Relaxed structures: Im-3m Li(100) on Pm-3m LuPd(111)

5 cells of Li(100) on 3 of LuPd(111), with [01-1] along [10-1]; the film is strained by +1.6% and −2.3% in the plane and +1.1% along its normal. The learned potential PET-MAD placed the film on the substrate, for up to three pairs of terminations. DFT then relaxed up to 6 Å on each side of the interface, with the rest of the substrate held and the rest of the film rigid, and the same atoms of each slab alone.

The interface (Li35Lu18Pd18), relaxed in r2SCAN+rVV10:
71
Lattice="4.802 0 0 -2.401 12.4759 0 0 0 35.84" pbc="T T F"
Lu 2.388 4.155 6.987
Lu -0.014 8.314 6.987
Lu 2.388 12.472 6.987
Pd -0.011 2.768 8.007
Pd 2.39 6.927 8.007
Pd -0.011 11.085 8.007
Lu 2.392 1.383 8.944
Lu -0.009 5.542 8.944
Lu 2.392 9.7 8.944
Pd 2.394 4.157 9.775
Pd -0.007 8.316 9.775
Pd 2.394 12.474 9.775
Lu -0.002 2.772 10.9
Lu 2.399 6.931 10.9
Lu -0.002 11.089 10.9
Pd 2.399 1.386 11.852
Pd -0.002 5.545 11.852
Pd 2.399 9.703 11.852
Lu 0.01 0 12.84
Lu 2.403 4.164 12.833
Lu -0.014 8.315 12.823
Pd -0.029 11.086 13.84
Pd 0.037 2.785 13.859
Pd 2.384 6.934 13.89
Lu 2.454 1.398 14.763
Lu -0.016 5.561 14.77
Lu 2.356 9.692 14.785
Pd 0.01 0.011 15.701
Pd 2.46 4.185 15.692
Pd -0.067 8.302 15.651
Lu 0.173 2.802 16.749
Lu -0.057 11.086 16.704
Lu 2.28 6.95 16.86
Pd 2.668 1.35 17.5
Pd -0.139 5.577 17.5
Pd 2.291 9.78 17.58
Li -0.236 8.398 18.249
Li 0.419 0.305 18.412
Li 2.762 3.898 18.38
Li 0.994 11.358 19.419
Li 1.186 5.541 19.602
Li 0.412 2.988 20.015
Li 2.811 1.373 20.13
Li -1.172 6.377 20.083
Li -1.384 10.347 20.086
Li 1.389 8.452 20.221
Li 0.655 0.571 21.852
Li 3.113 3.768 21.873
Li -1.363 8.344 22.202
Li 0.846 10.835 22.179
Li 0.93 5.991 22.266
Li 3.27 0.914 23.882
Li 0.869 3.409 23.882
Li 3.27 5.904 23.882
Li 0.869 8.399 23.882
Li -1.532 10.894 23.882
Li 0.866 0.917 25.583
Li 3.267 3.412 25.583
Li 0.866 5.907 25.583
Li -1.535 8.402 25.583
Li 0.866 10.898 25.583
Li 3.266 0.922 27.279
Li 0.865 3.417 27.279
Li 3.266 5.912 27.279
Li 0.865 8.408 27.279
Li -1.536 10.903 27.279
Li 0.862 0.925 29.145
Li 3.263 3.42 29.145
Li 0.862 5.915 29.145
Li -1.539 8.411 29.145
Li 0.862 10.906 29.145

The strained slab of Im-3m Li(100) alone (Li35), relaxed in r2SCAN+rVV10:
35
Lattice="4.802 0 0 -2.401 12.4759 0 0 0 24" pbc="T T F"
Li 0.906 0.93 6.655
Li 3.307 3.425 6.655
Li 0.906 5.92 6.655
Li -1.495 8.415 6.655
Li 0.906 10.91 6.655
Li 3.308 0.927 8.509
Li 0.908 3.422 8.509
Li 3.309 5.918 8.509
Li 0.907 8.413 8.509
Li -1.494 10.908 8.509
Li 0.909 0.924 10.246
Li 3.31 3.419 10.246
Li 0.909 5.914 10.246
Li -1.492 8.409 10.246
Li 0.909 10.905 10.246
Li 3.312 0.921 12.001
Li 0.911 3.416 12.001
Li 3.312 5.912 12.001
Li 0.911 8.407 12.001
Li -1.49 10.902 12.001
Li 0.908 0.924 13.702
Li 3.309 3.419 13.702
Li 0.908 5.915 13.702
Li -1.493 8.41 13.702
Li 0.908 10.905 13.702
Li 3.308 0.93 15.398
Li 0.907 3.425 15.398
Li 3.308 5.92 15.398
Li 0.907 8.415 15.398
Li -1.494 10.91 15.398
Li 0.904 0.932 17.263
Li 3.305 3.428 17.263
Li 0.904 5.923 17.263
Li -1.497 8.418 17.263
Li 0.904 10.913 17.263

The interface (Li35Lu18Pd18), relaxed in r2SCAN+rVV10:
71
Lattice="4.802 0 0 -2.401 12.4759 0 0 0 35.84" pbc="T T F"
Pd -0.008 2.767 6.896
Pd 2.393 6.926 6.896
Pd -0.008 11.084 6.896
Lu 2.393 1.383 7.439
Lu -0.008 5.541 7.439
Lu 2.393 9.7 7.439
Pd 4.793 -0.001 8.553
Pd 2.392 4.157 8.553
Pd -0.009 8.316 8.553
Lu -0.008 2.772 9.535
Lu 2.393 6.931 9.535
Lu -0.008 11.089 9.535
Pd 2.393 1.385 10.374
Pd -0.008 5.544 10.374
Pd 2.393 9.703 10.374
Lu 4.798 0 11.442
Lu 2.397 4.159 11.442
Lu -0.003 8.317 11.442
Pd -0.002 2.77 12.436
Pd 2.397 6.936 12.441
Pd -0.005 11.081 12.456
Lu 2.397 1.382 13.387
Lu -0.013 5.547 13.384
Lu 2.391 9.711 13.412
Pd 4.789 0.009 14.403
Pd 2.406 4.174 14.385
Pd -0.012 8.325 14.388
Lu 0.013 2.768 15.314
Lu 2.365 6.948 15.317
Lu -0.015 11.095 15.333
Pd 2.405 1.395 16.333
Pd 0.014 5.556 16.319
Pd 2.324 9.696 16.428
Lu 2.454 4.186 17.194
Lu -0.1 8.344 17.209
Lu -2.391 12.439 17.224
Li 0.275 2.738 18.553
Li 2.19 7.046 18.673
Li -0.006 11.027 18.865
Li 2.64 1.418 18.984
Li -0.232 5.506 18.957
Li 2.269 9.758 19.371
Li 0.72 0.304 20.499
Li -0.429 7.882 20.482
Li 1.818 4.951 20.616
Li 3.871 2.988 20.872
Li 3.453 0.034 21.92
Li 1.77 7.804 21.993
Li -0.884 10.264 21.972
Li 1.462 2.575 22.198
Li -0.713 5.479 22.182
Li 1.512 0.251 23.9
Li 3.913 2.746 23.9
Li 1.512 5.241 23.9
Li -0.889 7.736 23.9
Li 1.512 10.231 23.9
Li 3.909 0.254 25.601
Li 1.508 2.749 25.601
Li -0.892 5.244 25.601
Li 1.508 7.739 25.601
Li -0.892 10.234 25.601
Li 1.508 0.259 27.297
Li 3.909 2.754 27.297
Li 1.508 5.249 27.297
Li -0.893 7.744 27.297
Li 1.508 10.24 27.297
Li 3.906 0.262 29.163
Li 1.504 2.757 29.163
Li -0.896 5.252 29.163
Li 1.504 7.747 29.163
Li -0.897 10.242 29.163
